Relaxed point defects in Ca2Ge7O16 (P-4b2)

Each is one defect in a periodic cell, named by the atoms that it adds and removes. Nearby atoms may have rearranged, and its site needn't be the most stable one. Unless it was free, the lattice is the bulk crystal's, which may come from another functional.

Cu in place of one Ca atom (Ca7CuGe28O64, charge +1, atomic moments summing to 1.9 μB), loosely relaxed in r2SCAN:
100
Lattice="0 0 9.3027 11.3725 0 0 0 11.3725 0" pbc="T T T"
Ge 1.556 4.222 0.036
Ca 7.518 9.452 0.015
Ge 4.109 9.757 0.02
Cu 1.427 8.138 0.073
O 8.145 0.259 1.035
O 8.912 6.002 1.026
O 3.174 11.046 1.007
O 5.658 1.275 1.14
O 1.937 2.668 1.072
O 7.621 2.983 1.067
O 0.017 4.416 1.145
O 2.444 5.386 1.144
O 0.114 7.097 1.099
O 3.597 8.288 1.065
O 9.444 8.693 1.061
O 5.602 9.944 1.201
O 10.57 1.639 1.506
O 6.439 7.274 1.538
O 0.807 9.743 1.484
O 4.922 4.088 1.566
Ge 9.235 0.76 2.333
Ge 0.736 2.132 2.261
Ge 6.453 3.537 2.286
Ge 0.14 5.742 2.303
Ge 4.878 7.807 2.252
Ge 10.628 9.247 2.264
Ge 5.66 11.332 2.322
Ge 3.577 4.924 2.406
Ge 7.815 6.448 2.352
Ge 2.157 10.615 2.379
O 1.525 0.742 3.081
O 7.336 4.892 3.082
O 4.137 6.44 3.144
O 9.844 10.628 3.068
O 10.124 5.743 3.422
O 1.389 5.698 3.548
O 8.387 7.637 3.543
O 4.291 11.341 3.452
O 6.998 11.333 3.482
O 8.703 1.918 3.566
O 5.993 2.449 3.601
O 0.308 3.212 3.594
O 3.041 3.748 3.63
O 11.123 8.184 3.581
O 5.344 8.857 3.607
O 2.644 9.405 3.574
Ge 7.213 1.475 4.642
Ca 9.493 3.842 4.583
Ge 9.896 7.208 4.618
Ge 4.143 9.834 4.648
Ca 3.831 1.875 4.665
Ge 1.521 4.154 4.666
Ca 1.888 7.582 4.69
Ca 7.527 9.441 4.677
O 8.925 5.983 5.648
O 8.173 0.26 5.694
O 1.95 2.664 5.741
O 7.657 2.979 5.708
O 9.462 8.717 5.692
O 3.182 11.068 5.677
O 5.701 1.302 5.826
O 0.016 4.384 5.806
O 2.46 5.384 5.787
O 0.004 7.082 5.848
O 3.724 8.352 5.769
O 5.646 9.996 5.823
O 10.609 1.607 6.223
O 4.915 4 6.153
O 6.543 7.362 6.156
O 0.815 9.829 6.206
Ge 6.461 3.51 6.906
Ge 4.98 7.81 6.902
Ge 10.652 9.271 6.882
Ge 9.245 0.749 7.01
Ge 0.764 2.148 6.954
Ge 3.646 4.915 7.026
Ge 0.079 5.715 6.97
Ge 7.849 6.436 6.975
Ge 5.632 11.332 6.977
Ge 2.179 10.64 7.071
O 7.306 4.898 7.696
O 4.351 6.363 7.719
O 9.797 10.593 7.742
O 1.608 0.799 7.799
O 10.107 5.724 8.129
O 4.206 11.244 8.065
O 8.676 1.914 8.223
O 0.339 3.303 8.234
O 1.417 5.819 8.173
O 8.403 7.633 8.183
O 6.934 11.339 8.165
O 5.965 2.47 8.252
O 3.038 3.793 8.26
O 11.116 8.235 8.285
O 5.356 8.856 8.277
O 2.539 9.33 8.296
Ge 7.174 1.487 9.297
Ca 3.77 1.832 9.273
Ca 9.496 3.808 9.291
Ge 9.861 7.203 9.286

Cu in place of one Ca atom (Ca7CuGe28O64, charge +3, atomic moments summing to 1.9 μB), loosely relaxed in r2SCAN:
100
Lattice="0 0 9.3027 11.3725 0 0 0 11.3725 0" pbc="T T T"
Ge 7.186 1.456 0.014
Ca 3.786 1.888 0.024
Ca 9.512 3.725 0.015
Ge 4.116 9.824 -0.001
Ca 7.497 9.448 0.079
O 0.005 4.798 0.996
O 2.568 5.51 1.039
O 3.666 8.253 1.011
O 3.122 11.051 1.005
O 8.155 0.23 1.053
O 1.875 2.806 1.094
O 7.631 2.951 1.094
O 8.823 5.868 1.073
O 9.5 8.496 1.063
O 5.671 1.273 1.167
O 5.565 9.945 1.229
O 4.886 4.023 1.537
O 6.475 7.307 1.519
O 10.542 1.62 1.591
O 0.612 10.032 1.642
Ge 0.745 2.081 2.247
Ge 6.418 3.478 2.283
Ge 4.932 7.845 2.251
Ge 10.568 9.233 2.312
Ge 5.645 11.336 2.348
Ge 9.173 0.72 2.408
Ge 3.626 4.961 2.394
Ge 7.736 6.379 2.402
Ge 2.115 10.651 2.396
Ge 0.041 5.099 2.695
O 1.641 0.855 3.14
O 7.188 4.87 3.124
O 4.189 6.463 3.122
O 9.623 10.509 3.118
O 0.291 3.394 3.44
O 9.974 5.592 3.531
O 11.061 8.033 3.507
O 2.627 9.413 3.544
O 4.275 11.342 3.459
O 6.992 11.352 3.494
O 8.703 1.915 3.627
O 5.966 2.429 3.627
O 3.051 3.771 3.602
O 1.411 5.701 3.586
O 8.336 7.582 3.56
O 5.355 8.894 3.605
Ge 9.814 7.169 4.622
Ca 7.509 9.464 4.646
Ge 4.118 9.844 4.639
Ge 7.184 1.469 4.678
Ca 3.817 1.854 4.652
Ca 1.826 7.637 4.678
Ge 1.694 4.246 4.79
Ca 9.491 3.725 4.853
O 8.173 0.24 5.713
O 1.916 2.661 5.711
O 8.885 5.963 5.701
O 3.69 8.356 5.711
O 9.423 8.71 5.662
O 3.177 11.082 5.674
O 5.683 1.283 5.842
O 7.616 2.952 5.767
O 0.098 4.464 5.809
O 2.575 5.473 5.797
O 11.307 7.153 5.926
O 5.622 9.96 5.859
O 6.396 7.276 6.093
O 4.935 4.08 6.208
O 0.878 9.74 6.207
O 10.585 1.656 6.251
Ge 10.677 9.249 6.777
Ge 7.687 6.388 6.916
Ge 4.939 7.933 6.889
Ge 9.248 0.705 7.03
Ge 0.768 2.137 6.98
Ge 6.429 3.481 6.96
Ge 0.068 5.759 7.016
Ge 5.654 11.321 7.001
Ge 3.683 4.99 7.08
Ge 2.223 10.615 7.083
O 7.254 4.884 7.743
O 9.878 10.542 7.72
O 1.59 0.77 7.792
O 4.183 6.534 7.809
O 10.05 5.666 8.131
O 8.236 7.605 8.132
O 4.248 11.325 8.104
O 0.348 3.336 8.236
O 1.41 5.886 8.196
O 2.718 9.288 8.194
O 6.978 11.316 8.172
O 8.703 1.869 8.253
O 5.961 2.434 8.292
O 3.041 3.822 8.257
O 11 8.065 8.338
O 5.411 8.904 8.288
Ge 9.534 7.045 9.23
Cu 2.52 7.224 9.162
Ge 1.565 4.3 9.297
O 0.606 8.239 9.301

Cu in place of one Ca atom (Ca7CuGe28O64, atomic moments summing to 1 μB), relaxed in r2SCAN:
100
Lattice="0 0 9.3027 11.3725 0 0 0 11.3725 0" pbc="T T T"
Ge 7.184 1.497 0.004
Ca 3.777 1.854 0.002
Ge 1.541 4.236 0.009
Cu 1.459 8.099 0.042
Ca 7.512 9.458 0.031
Ge 4.098 9.778 0.033
O 8.151 0.272 1.049
O 8.913 6.019 1.023
O 3.173 11.06 1.043
O 1.92 2.677 1.065
O 7.631 2.993 1.08
O 0.008 4.418 1.148
O 2.461 5.379 1.121
O 0.116 7.116 1.107
O 3.601 8.303 1.076
O 9.441 8.707 1.072
O 5.67 1.294 1.162
O 5.602 9.965 1.211
O 6.448 7.302 1.535
O 0.755 9.843 1.543
O 10.574 1.625 1.551
O 4.919 4.084 1.565
Ge 0.743 2.156 2.28
Ge 6.449 3.546 2.288
Ge 0.131 5.755 2.292
Ge 7.819 6.463 2.346
Ge 4.88 7.819 2.251
Ge 10.609 9.269 2.289
Ge 5.652 11.344 2.337
Ge 9.222 0.766 2.367
Ge 3.564 4.926 2.401
Ge 2.131 10.642 2.407
O 1.567 0.796 3.121
O 7.325 4.91 3.075
O 4.156 6.437 3.132
O 9.774 10.618 3.114
O 10.12 5.751 3.425
O 1.397 5.71 3.518
O 8.378 7.646 3.547
O 4.301 11.356 3.485
O 6.994 11.36 3.495
O 8.691 1.942 3.585
O 5.984 2.476 3.618
O 0.301 3.237 3.606
O 3.028 3.734 3.608
O 11.109 8.2 3.601
O 5.343 8.866 3.613
O 2.639 9.425 3.594
Ca 9.499 3.858 4.608
Ge 9.888 7.208 4.624
Ge 7.198 1.501 4.664
Ca 3.819 1.891 4.682
Ge 1.527 4.18 4.667
Ca 1.882 7.578 4.697
Ca 7.527 9.461 4.674
Ge 4.145 9.84 4.665
O 8.9 5.989 5.643
O 8.162 0.281 5.704
O 1.939 2.674 5.743
O 7.637 3.006 5.727
O 2.487 5.402 5.726
O 9.438 8.714 5.698
O 3.186 11.068 5.708
O 5.689 1.316 5.845
O 0.019 4.4 5.813
O 3.727 8.353 5.775
O 5.65 10.014 5.832
O 11.366 7.084 5.859
O 10.598 1.617 6.208
O 4.886 4.026 6.19
O 6.532 7.361 6.183
O 0.798 9.817 6.191
Ge 6.432 3.541 6.924
Ge 4.965 7.801 6.925
Ge 10.637 9.255 6.883
Ge 9.246 0.758 7.014
Ge 0.751 2.157 6.953
Ge 3.568 4.931 7.044
Ge 0.098 5.72 7
Ge 7.857 6.448 6.994
Ge 5.628 11.343 6.997
Ge 2.145 10.63 7.07
O 7.3 4.915 7.717
O 4.315 6.366 7.739
O 9.799 10.6 7.733
O 1.576 0.788 7.789
O 10.082 5.739 8.117
O 4.225 11.275 8.104
O 8.688 1.921 8.236
O 3.026 3.744 8.249
O 1.422 5.767 8.168
O 8.398 7.655 8.195
O 6.945 11.349 8.174
O 5.974 2.481 8.271
O 0.305 3.268 8.252
O 11.11 8.247 8.28
O 5.344 8.87 8.285
O 2.537 9.352 8.304
Ca 9.497 3.831 9.285
Ge 9.878 7.222 9.284

Cu in place of one Ca atom (Ca7CuGe28O64, charge +2, atomic moments summing to 2.7 μB), loosely relaxed in r2SCAN:
100
Lattice="0 0 9.3027 11.3725 0 0 0 11.3725 0" pbc="T T T"
Ge 1.551 4.217 0.025
Ca 7.517 9.443 0.021
Ge 4.103 9.765 0.014
Cu 1.409 8.192 0.095
O 8.146 0.255 1.04
O 8.936 6.003 1.049
O 3.174 11.052 1.008
O 5.662 1.268 1.138
O 1.936 2.674 1.069
O 7.621 2.976 1.06
O 0.021 4.423 1.14
O 0.122 7.104 1.094
O 3.588 8.294 1.063
O 9.449 8.693 1.058
O 2.45 5.377 1.161
O 5.593 9.943 1.205
O 10.565 1.658 1.499
O 6.44 7.284 1.529
O 0.811 9.739 1.484
O 4.932 4.079 1.558
Ge 4.876 7.814 2.244
Ge 9.245 0.761 2.329
Ge 0.736 2.132 2.255
Ge 6.462 3.533 2.285
Ge 0.131 5.753 2.287
Ge 10.624 9.249 2.264
Ge 5.654 11.331 2.327
Ge 3.609 4.919 2.415
Ge 7.801 6.45 2.351
Ge 2.159 10.624 2.382
O 1.51 0.742 3.081
O 7.337 4.89 3.081
O 4.15 6.443 3.142
O 9.858 10.634 3.07
O 10.139 5.735 3.433
O 1.387 5.702 3.528
O 8.391 7.622 3.546
O 4.284 11.345 3.455
O 6.992 11.327 3.485
O 8.7 1.914 3.562
O 5.994 2.443 3.597
O 0.315 3.226 3.584
O 3.045 3.762 3.639
O 11.117 8.171 3.574
O 5.342 8.864 3.602
O 2.644 9.41 3.574
Ge 7.216 1.467 4.642
Ca 9.495 3.826 4.599
Ge 9.894 7.209 4.632
Ca 3.833 1.882 4.675
Ge 1.521 4.152 4.674
Ca 1.884 7.598 4.701
Ca 7.526 9.432 4.681
Ge 4.14 9.837 4.652
O 8.172 0.253 5.693
O 1.947 2.663 5.742
O 7.65 2.973 5.706
O 8.928 5.977 5.655
O 9.462 8.716 5.696
O 3.181 11.071 5.681
O 5.703 1.296 5.83
O 0.016 4.388 5.802
O 2.45 5.387 5.789
O 0.006 7.076 5.846
O 3.726 8.354 5.767
O 5.644 9.996 5.822
O 4.91 3.99 6.148
O 10.601 1.614 6.212
O 6.546 7.368 6.155
O 0.812 9.825 6.19
Ge 0.754 2.142 6.95
Ge 6.458 3.513 6.905
Ge 4.98 7.809 6.9
Ge 10.652 9.278 6.88
Ge 9.247 0.747 7.006
Ge 3.649 4.918 7.019
Ge 0.084 5.713 6.975
Ge 7.842 6.431 6.974
Ge 5.633 11.326 6.983
Ge 2.162 10.641 7.065
O 7.301 4.896 7.699
O 4.356 6.36 7.716
O 9.802 10.597 7.745
O 1.599 0.798 7.796
O 10.113 5.722 8.136
O 4.208 11.246 8.066
O 8.674 1.909 8.22
O 5.966 2.461 8.247
O 0.337 3.299 8.228
O 1.418 5.809 8.182
O 8.398 7.619 8.192
O 6.937 11.331 8.167
O 3.047 3.804 8.268
O 11.118 8.231 8.274
O 5.35 8.858 8.277
O 2.528 9.339 8.297
Ge 7.178 1.477 9.294
Ca 3.766 1.832 9.272
Ca 9.503 3.794 9.285
Ge 9.866 7.206 9.28

Fe in place of one Ge atom (Ca8FeGe27O64, charge -2, atomic moments summing to 3.9 μB), loosely relaxed in r2SCAN:
100
Lattice="0 0 9.3027 11.3725 0 0 0 11.3725 0" pbc="T T T"
Ca 3.782 1.805 0.03
Ca 9.497 3.807 -0.001
Ge 1.531 4.174 0.012
Fe 4.107 9.793 -0.001
O 8.192 0.275 1.006
O 8.938 5.968 1.049
O 1.912 2.656 1.075
O 7.633 2.984 1.081
O 2.506 5.374 1.057
O 9.411 8.701 1.069
O 3.205 11.171 1.113
O 5.702 1.238 1.158
O 0.014 4.377 1.163
O 0.008 7.066 1.165
O 3.703 8.206 1.176
O 5.79 9.8 1.379
O 0.762 9.822 1.545
O 10.563 1.606 1.561
O 4.937 4.083 1.551
O 6.494 7.181 1.563
Ge 0.731 2.127 2.292
Ge 6.463 3.553 2.291
Ge 0.019 5.721 2.316
Ge 4.995 7.865 2.287
Ge 10.622 9.237 2.262
Ge 5.714 11.264 2.315
Ge 9.201 0.737 2.379
Ge 3.605 4.97 2.388
Ge 7.869 6.421 2.391
Ge 2.139 10.65 2.376
O 7.37 4.865 3.121
O 9.78 10.589 3.104
O 1.531 0.781 3.16
O 4.226 6.418 3.174
O 7.08 0.026 3.468
O 1.356 5.704 3.478
O 10.055 5.715 3.482
O 4.409 11.35 3.502
O 8.71 1.96 3.577
O 5.986 2.492 3.613
O 0.292 3.236 3.602
O 3.025 3.743 3.556
O 8.377 7.635 3.589
O 11.089 8.183 3.608
O 2.674 9.426 3.555
O 5.416 8.808 3.735
Ca 3.814 1.857 4.629
Ca 9.509 3.82 4.65
Ge 1.539 4.187 4.632
Ca 1.908 7.588 4.648
Ge 7.203 1.514 4.651
Ge 9.877 7.224 4.667
Ca 7.544 9.495 4.673
Ge 4.166 9.85 4.651
O 3.125 11.101 5.567
O 8.182 0.296 5.687
O 1.952 2.688 5.71
O 7.648 3.021 5.724
O 2.499 5.398 5.691
O 8.926 5.975 5.699
O 3.74 8.359 5.748
O 9.432 8.708 5.743
O 5.716 1.39 5.835
O 0.032 4.365 5.818
O 0.023 7.04 5.819
O 5.666 10.092 5.801
O 6.469 7.216 6.139
O 0.73 9.915 6.124
O 10.554 1.679 6.18
O 4.904 4.088 6.197
Ge 0.738 2.18 6.908
Ge 6.426 3.511 6.921
Ge 4.966 7.823 6.924
Ge 10.657 9.289 6.912
Ge 5.58 0.025 6.988
Ge 9.241 0.774 7.011
Ge 3.553 4.933 7.037
Ge 0.036 5.703 6.982
Ge 7.815 6.415 7.007
Ge 2.178 10.678 7.011
O 1.501 0.807 7.735
O 7.292 4.875 7.738
O 4.138 6.445 7.754
O 9.771 10.621 7.753
O 4.118 0.097 7.926
O 6.929 0.013 8.142
O 1.382 5.691 8.133
O 10.066 5.697 8.137
O 2.517 9.388 8.124
O 8.674 1.946 8.219
O 3.017 3.721 8.231
O 8.345 7.595 8.225
O 11.064 8.189 8.241
O 5.486 8.887 8.19
O 5.964 2.502 8.295
O 0.285 3.248 8.251
Ge 7.178 1.488 9.302
Ge 9.863 7.215 9.288
Ca 1.932 7.615 9.3
Ca 7.495 9.465 9.271

Fe in place of one Ge atom (Ca8FeGe27O64, atomic moments summing to 1.9 μB), relaxed in r2SCAN:
100
Lattice="0 0 9.3027 11.3725 0 0 0 11.3725 0" pbc="T T T"
Ge 1.524 4.173 0.001
Ca 7.528 9.468 0.021
Fe 4.129 9.813 0
O 8.152 0.273 1.044
O 2.491 5.398 1.033
O 8.91 5.977 1.046
O 3.209 11.03 1.015
O 5.672 1.276 1.141
O 1.943 2.664 1.064
O 7.616 2.996 1.071
O 3.724 8.37 1.08
O 9.425 8.703 1.076
O 0.014 4.346 1.173
O 11.367 7.037 1.174
O 5.647 9.911 1.248
O 10.579 1.596 1.536
O 4.929 4.119 1.543
O 6.513 7.298 1.542
O 0.786 9.777 1.541
Ge 0.741 2.138 2.261
Ge 6.447 3.564 2.281
Ge 11.37 5.693 2.324
Ge 4.993 7.908 2.251
Ge 10.629 9.229 2.273
Ge 5.694 11.328 2.316
Ge 9.229 0.741 2.368
Ge 3.578 4.98 2.363
Ge 7.854 6.445 2.386
Ge 2.147 10.604 2.374
O 1.604 0.777 3.069
O 7.302 4.909 3.108
O 4.133 6.519 3.057
O 9.803 10.597 3.1
O 4.333 11.345 3.446
O 1.344 5.684 3.473
O 10.033 5.707 3.487
O 7.024 11.367 3.489
O 8.7 1.939 3.571
O 5.984 2.481 3.598
O 0.306 3.196 3.607
O 3.04 3.774 3.56
O 8.37 7.649 3.589
O 11.092 8.175 3.615
O 2.685 9.404 3.563
O 5.42 8.875 3.671
Ge 7.201 1.51 4.648
Ca 3.812 1.879 4.602
Ca 9.498 3.809 4.649
Ge 1.533 4.179 4.634
Ca 1.881 7.563 4.649
Ge 9.868 7.218 4.666
Ca 7.568 9.497 4.699
Ge 4.17 9.853 4.652
O 3.195 11.105 5.634
O 8.173 0.296 5.697
O 1.964 2.681 5.711
O 7.625 3.012 5.724
O 2.489 5.402 5.685
O 8.887 5.991 5.694
O 3.717 8.37 5.743
O 9.465 8.726 5.74
O 5.684 1.333 5.806
O 0.021 4.343 5.814
O 0.002 7.028 5.827
O 5.662 10.013 5.859
O 10.599 1.612 6.193
O 4.911 4.112 6.198
O 6.467 7.289 6.23
O 0.837 9.82 6.248
Ge 0.761 2.164 6.915
Ge 6.429 3.54 6.929
Ge 4.921 7.83 6.927
Ge 10.67 9.264 6.938
Ge 5.643 0.007 6.983
Ge 9.251 0.757 7.017
Ge 3.544 4.939 7.026
Ge 0.009 5.681 6.975
Ge 7.827 6.426 7.038
Ge 2.228 10.677 7.054
O 1.618 0.826 7.759
O 7.282 4.891 7.76
O 4.093 6.468 7.758
O 9.806 10.613 7.759
O 1.354 5.677 8.125
O 10.036 5.697 8.128
O 4.228 11.327 8.052
O 8.683 1.93 8.225
O 3.02 3.736 8.224
O 8.352 7.627 8.236
O 2.68 9.41 8.232
O 6.966 11.356 8.155
O 5.961 2.46 8.251
O 0.292 3.221 8.254
O 11.087 8.175 8.267
O 5.341 8.884 8.293
Ge 7.185 1.496 9.3
Ca 3.781 1.836 9.278
Ca 9.493 3.802 9.301
Ge 9.862 7.208 9.299
Ca 1.884 7.564 9.302

Fe in place of one Ge atom (Ca8FeGe27O64, charge +2, atomic moments summing to 3.8 μB), relaxed in r2SCAN:
100
Lattice="0 0 9.3027 11.3725 0 0 0 11.3725 0" pbc="T T T"
Ge 9.865 7.202 0.002
Ca 7.591 9.498 0.015
O 2.471 5.405 1.043
O 3.221 11.049 1.008
O 8.145 0.285 1.059
O 1.946 2.678 1.066
O 7.62 3.012 1.071
O 8.905 5.979 1.051
O 3.751 8.421 1.078
O 9.455 8.703 1.072
O 5.652 10.054 1.138
O 5.682 1.34 1.16
O 0.007 4.34 1.173
O 0.004 7.017 1.166
O 10.587 1.59 1.527
O 4.9 4.101 1.538
O 6.48 7.303 1.53
O 0.813 9.766 1.533
Ge 5.679 0.023 2.333
Ge 0.743 2.132 2.256
Ge 6.428 3.551 2.273
Ge 11.367 5.683 2.327
Ge 4.958 7.83 2.278
Ge 10.645 9.248 2.27
Ge 9.243 0.746 2.369
Ge 3.552 4.942 2.368
Ge 7.82 6.433 2.373
Ge 2.152 10.609 2.382
O 1.611 0.782 3.068
O 7.254 4.914 3.102
O 4.073 6.497 3.074
O 9.807 10.597 3.102
O 4.303 11.354 3.445
O 1.336 5.67 3.48
O 10.029 5.689 3.484
O 7.004 11.367 3.495
O 8.7 1.931 3.576
O 5.975 2.466 3.598
O 0.298 3.197 3.601
O 3.023 3.762 3.583
O 8.354 7.624 3.579
O 11.087 8.153 3.593
O 5.406 8.926 3.586
O 2.672 9.419 3.585
Ca 3.809 1.886 4.638
Ge 9.854 7.202 4.648
Ge 7.203 1.515 4.651
Ca 9.483 3.797 4.652
Ge 1.517 4.166 4.652
Ca 1.877 7.559 4.65
Ca 7.576 9.493 4.661
Ge 4.171 9.852 4.65
O 8.155 0.286 5.703
O 1.94 2.665 5.721
O 7.618 3.012 5.725
O 2.471 5.397 5.704
O 8.889 5.983 5.701
O 3.736 8.355 5.717
O 9.452 8.709 5.715
O 3.244 11.09 5.714
O 5.683 1.316 5.806
O 0.007 4.34 5.819
O 11.361 7.02 5.816
O 5.673 9.985 5.855
O 10.602 1.563 6.199
O 4.913 4.119 6.201
O 6.471 7.291 6.232
O 0.813 9.759 6.226
Ge 0.748 2.129 6.926
Ge 6.435 3.555 6.933
Ge 4.927 7.834 6.918
Ge 10.631 9.236 6.933
Ge 9.238 0.737 7.028
Ge 3.562 4.957 7.03
Ge 11.367 5.682 6.972
Ge 7.824 6.427 7.045
Ge 2.148 10.641 7.022
Ge 5.713 11.362 6.966
O 1.623 0.793 7.768
O 7.282 4.897 7.774
O 4.08 6.497 7.767
O 9.789 10.583 7.765
O 1.329 5.685 8.133
O 10.028 5.692 8.129
O 7.029 11.366 8.141
O 8.701 1.931 8.229
O 5.972 2.456 8.242
O 3.017 3.764 8.227
O 8.367 7.631 8.235
O 2.738 9.435 8.222
O 4.371 11.334 8.162
O 0.294 3.211 8.252
O 11.095 8.154 8.255
O 5.365 8.904 8.292
Ge 7.202 1.514 9.302
Ca 3.812 1.9 9.286
Ca 9.484 3.797 9.3
Ge 1.514 4.175 9.298
Ca 1.893 7.576 9.297
Fe 4.191 9.874 9.301

Fe in place of one Ge atom (Ca8FeGe27O64, charge -4, atomic moments summing to 3.9 μB), loosely relaxed in r2SCAN:
100
Lattice="0 0 9.3027 11.3725 0 0 0 11.3725 0" pbc="T T T"
Ca 3.782 1.804 0.036
Ge 1.532 4.169 0.018
O 8.186 0.258 1.001
O 1.925 2.654 1.087
O 7.637 2.978 1.087
O 2.503 5.384 1.06
O 8.939 5.967 1.053
O 9.408 8.714 1.067
O 3.213 11.17 1.115
O 5.696 1.221 1.156
O 0.009 4.373 1.169
O 0.014 7.076 1.162
O 3.687 8.191 1.206
O 5.795 9.762 1.395
O 10.568 1.59 1.535
O 4.937 4.086 1.529
O 6.487 7.158 1.545
O 0.769 9.832 1.529
Ge 0.728 2.116 2.293
Ge 6.463 3.563 2.296
Ge 0.02 5.728 2.314
Ge 5.007 7.866 2.289
Ge 10.626 9.248 2.265
Ge 5.717 11.245 2.308
Ge 9.202 0.733 2.378
Ge 3.613 4.976 2.386
Ge 7.866 6.418 2.398
Ge 2.143 10.648 2.377
O 9.789 10.594 3.136
O 1.55 0.78 3.175
O 7.369 4.866 3.155
O 4.247 6.415 3.193
O 7.082 0.019 3.46
O 1.365 5.706 3.475
O 10.053 5.716 3.482
O 4.41 11.337 3.495
O 8.7 1.971 3.568
O 5.967 2.484 3.606
O 0.292 3.229 3.607
O 3.036 3.74 3.553
O 8.378 7.654 3.583
O 11.106 8.177 3.602
O 2.678 9.415 3.554
O 5.427 8.8 3.748
Ge 7.198 1.518 4.648
Ca 3.807 1.849 4.609
Ge 1.549 4.188 4.631
Ca 1.906 7.582 4.645
Ca 9.512 3.82 4.654
Ge 9.878 7.229 4.667
Ca 7.549 9.503 4.681
Ge 4.165 9.842 4.653
O 3.12 11.106 5.552
O 8.172 0.289 5.688
O 1.974 2.691 5.719
O 7.648 3.02 5.728
O 2.498 5.412 5.694
O 8.925 5.971 5.7
O 9.434 8.719 5.745
O 5.7 1.399 5.834
O 0.037 4.356 5.827
O 0.029 7.046 5.82
O 3.733 8.357 5.753
O 5.66 10.097 5.801
O 10.551 1.688 6.14
O 6.458 7.199 6.125
O 0.734 9.933 6.107
O 4.908 4.111 6.188
Ge 0.728 2.191 6.897
Ge 6.422 3.517 6.93
Ge 4.965 7.809 6.926
Ge 10.666 9.303 6.912
Ge 5.566 0.035 6.987
Ge 9.249 0.779 7.002
Ge 3.551 4.937 7.046
Ge 0.04 5.708 6.985
Ge 7.81 6.407 7.014
Ge 2.181 10.696 7.009
O 1.477 0.81 7.74
O 7.297 4.869 7.776
O 4.129 6.452 7.785
O 9.779 10.63 7.771
O 4.084 0.112 7.899
O 6.915 0.008 8.139
O 1.393 5.689 8.133
O 10.063 5.701 8.134
O 2.507 9.386 8.104
O 8.667 1.954 8.212
O 3.019 3.71 8.233
O 8.345 7.611 8.218
O 11.082 8.19 8.233
O 5.493 8.881 8.186
O 5.945 2.49 8.296
O 0.277 3.245 8.256
Ge 7.178 1.488 9.301
Ca 9.491 3.816 9.3
Ge 9.864 7.226 9.285
Ca 1.938 7.616 9.294
Ca 7.497 9.47 9.264
Fe 4.098 9.771 9.296

Fe in place of one Ge atom (Ca8FeGe27O64, charge -3, atomic moments summing to 4.6 μB), loosely relaxed in r2SCAN:
100
Lattice="0 0 9.3027 11.3725 0 0 0 11.3725 0" pbc="T T T"
Ge 7.181 1.575 0.034
Ge 4.19 9.79 0.032
Ca 9.574 3.787 0.098
Ca 1.797 7.58 0.096
O 8.143 0.323 1.045
O 2.064 2.661 1.038
O 2.539 5.431 0.997
O 8.84 5.932 1.004
O 9.309 8.705 1.043
O 3.228 11.044 1.039
O 7.571 3.084 1.093
O 3.8 8.282 1.092
O 5.662 1.339 1.167
O 0.141 4.166 1.165
O 11.234 7.201 1.171
O 5.708 10.028 1.163
O 10.549 1.667 1.42
O 0.823 9.703 1.421
O 4.859 4.237 1.696
O 6.513 7.126 1.694
Ge 0.698 2.321 2.138
Ge 10.676 9.048 2.142
Ge 9.325 0.703 2.319
Ge 6.391 3.633 2.329
Fe 11.367 5.679 2.323
Ge 4.981 7.732 2.327
Ge 2.05 10.666 2.317
Ge 5.687 11.369 2.324
Ge 3.363 4.986 2.505
Ge 8.008 6.38 2.507
O 1.445 0.826 2.949
O 9.933 10.545 2.953
O 7.355 4.86 3.227
O 4.019 6.505 3.224
O 4.342 0.021 3.48
O 1.518 5.544 3.474
O 9.855 5.824 3.482
O 7.025 11.345 3.487
O 8.773 1.882 3.556
O 6.013 2.454 3.607
O 0.251 3.15 3.644
O 3.021 3.618 3.603
O 8.349 7.746 3.609
O 11.121 8.221 3.648
O 5.359 8.911 3.604
O 2.598 9.486 3.553
Ca 1.894 7.482 4.547
Ge 7.265 1.491 4.616
Ca 9.475 3.885 4.552
Ge 4.106 9.874 4.612
Ca 3.855 1.884 4.693
Ge 1.502 4.108 4.664
Ge 9.87 7.261 4.669
Ca 7.516 9.481 4.697
O 8.18 0.26 5.698
O 1.939 2.608 5.738
O 7.693 2.985 5.717
O 2.481 5.345 5.728
O 8.896 6.02 5.736
O 3.676 8.381 5.714
O 9.434 8.759 5.743
O 3.19 11.108 5.692
O 5.744 1.351 5.836
O 11.35 4.349 5.803
O 0.024 7.023 5.809
O 5.625 10.016 5.832
O 4.909 4.025 6.114
O 6.463 7.34 6.112
O 10.613 1.48 6.24
O 0.762 9.892 6.242
Ge 0.76 2.07 6.948
Ge 6.441 3.499 6.88
Ge 4.93 7.866 6.876
Ge 3.613 4.925 6.998
Ge 0 5.684 6.975
Ge 7.757 6.441 7.001
Ge 10.616 9.299 6.951
Ge 5.686 11.368 6.975
Ge 9.194 0.753 7.071
Ge 2.186 10.616 7.07
O 7.167 4.921 7.708
O 4.208 6.442 7.706
O 1.66 0.776 7.834
O 9.719 10.595 7.839
O 7.035 0.054 8.122
O 1.341 5.707 8.141
O 10.039 5.66 8.147
O 4.328 11.311 8.112
O 8.675 2.004 8.236
O 0.34 3.206 8.214
O 3.077 3.744 8.205
O 8.296 7.619 8.212
O 11.036 8.164 8.22
O 2.697 9.362 8.234
O 5.949 2.492 8.257
O 5.422 8.873 8.254
Ca 3.801 1.829 9.255
Ge 1.579 4.182 9.281
Ge 9.797 7.185 9.285
Ca 7.572 9.536 9.257
